Relaxed surfaces of Li2SiO3 (Cmc21)

Miller indices refer to the conventional cell with roughly a = 9.4 Å, b = 5.4 Å, c = 4.6 Å. A slab's termination, or an adsorbate's site, needn't be the most stable one. Unless it was free, the lattice is the bulk crystal's, which may come from another functional.

A (010) slab (16 Li, 24 O and 8 Si atoms), relaxed in r2SCAN+rVV10:
48
Lattice="4.648 0 0 0 9.323 0 0 0 23.4957" pbc="T T F"
O 0.62 0 7.17
Li 2.272 3.029 7.389
Li 2.272 6.294 7.389
O 0.429 3.296 7.465
O 0.429 6.027 7.465
Si 2.07 0 7.725
O 2.751 1.365 8.109
Li 4.623 1.588 8.104
Li 4.623 7.735 8.104
O 2.751 7.958 8.109
Si 0.044 4.662 8.164
O 3.018 4.662 8.46
O 0.705 4.662 9.737
Li 2.369 1.661 9.993
Si 2.357 4.662 10.016
Li 2.369 7.662 9.993
O 0.456 1.354 10.075
O 0.456 7.969 10.075
Si 0.063 0 10.815
O 2.769 3.311 10.755
O 2.769 6.013 10.755
Li 0.045 3.053 10.882
Li 0.045 6.27 10.882
O 3.056 0 11.127
O 0.732 0 12.369
Li 2.369 3.053 12.614
Li 2.369 6.27 12.614
Si 2.387 0 12.68
O 0.445 3.311 12.741
O 0.445 6.013 12.741
O 2.78 1.354 13.421
O 2.78 7.969 13.421
Li 0.045 1.661 13.502
Si 0.033 4.662 13.479
Li 0.045 7.662 13.502
O 3.029 4.662 13.759
O 0.694 4.662 15.035
Si 2.368 4.662 15.332
O 0.427 1.365 15.386
Li 2.299 1.588 15.391
Li 2.299 7.735 15.391
O 0.427 7.958 15.386
Si 4.394 0 15.771
O 2.753 3.296 16.031
O 2.753 6.027 16.031
Li 4.596 3.029 16.107
Li 4.596 6.294 16.107
O 2.944 0 16.325

A (010) slab (24 Li, 36 O and 12 Si atoms), relaxed in r2SCAN+rVV10 with the first 24 atoms held:
72
Lattice="4.648 0 0 0 9.323 0 0 0 28.838" pbc="T T F"
O 0.689 0 12.372
Li 2.331 3.041 12.587
Li 2.331 6.282 12.587
Si 2.342 0 12.669
O 0.41 3.304 12.76
O 0.41 6.019 12.76
O 2.734 1.358 13.407
O 2.734 7.965 13.407
Si 0.019 4.662 13.498
Li 0.007 1.621 13.58
Li 0.007 7.702 13.58
O 3.013 4.662 13.794
O 0.689 4.662 15.043
Li 2.331 1.621 15.258
Si 2.342 4.662 15.34
Li 2.331 7.702 15.258
O 0.41 1.358 15.431
O 0.41 7.965 15.431
O 2.734 3.304 16.078
O 2.734 6.019 16.078
Si 0.019 0 16.169
Li 0.007 3.041 16.251
Li 0.007 6.282 16.251
O 3.013 0 16.466
O 0.584 0 7.166
Li 2.238 3.027 7.38
Li 2.238 6.296 7.38
O 0.395 3.296 7.463
O 0.395 6.027 7.463
Si 2.034 0 7.72
O 2.716 1.365 8.105
Li 4.589 1.589 8.105
Li 4.589 7.734 8.105
O 2.716 7.958 8.105
Si 0.01 4.662 8.162
O 2.983 4.662 8.455
O 0.669 4.662 9.736
Li 2.332 1.657 9.988
Si 2.321 4.662 10.01
Li 2.332 7.666 9.988
O 0.42 1.354 10.076
O 0.42 7.969 10.076
O 2.734 3.311 10.748
O 2.734 6.012 10.748
Si 0.025 0 10.818
Li 0.01 3.049 10.894
Li 0.01 6.274 10.894
O 3.016 0 11.12
O 0.692 0 17.718
Li 2.334 3.049 17.944
Li 2.334 6.274 17.944
Si 2.349 0 18.02
O 0.41 3.311 18.09
O 0.41 6.012 18.09
O 2.744 1.354 18.762
Si 4.645 4.662 18.828
O 2.744 7.969 18.762
Li 0.008 1.657 18.85
Li 0.008 7.666 18.85
O 2.993 4.662 19.102
O 0.659 4.662 20.383
O 0.392 1.365 20.733
Li 2.265 1.589 20.733
Si 2.333 4.662 20.676
Li 2.265 7.734 20.733
O 0.392 7.958 20.733
Si 4.358 0 21.118
O 2.719 3.296 21.375
O 2.719 6.027 21.375
Li 4.562 3.027 21.458
Li 4.562 6.296 21.458
O 2.908 0 21.672
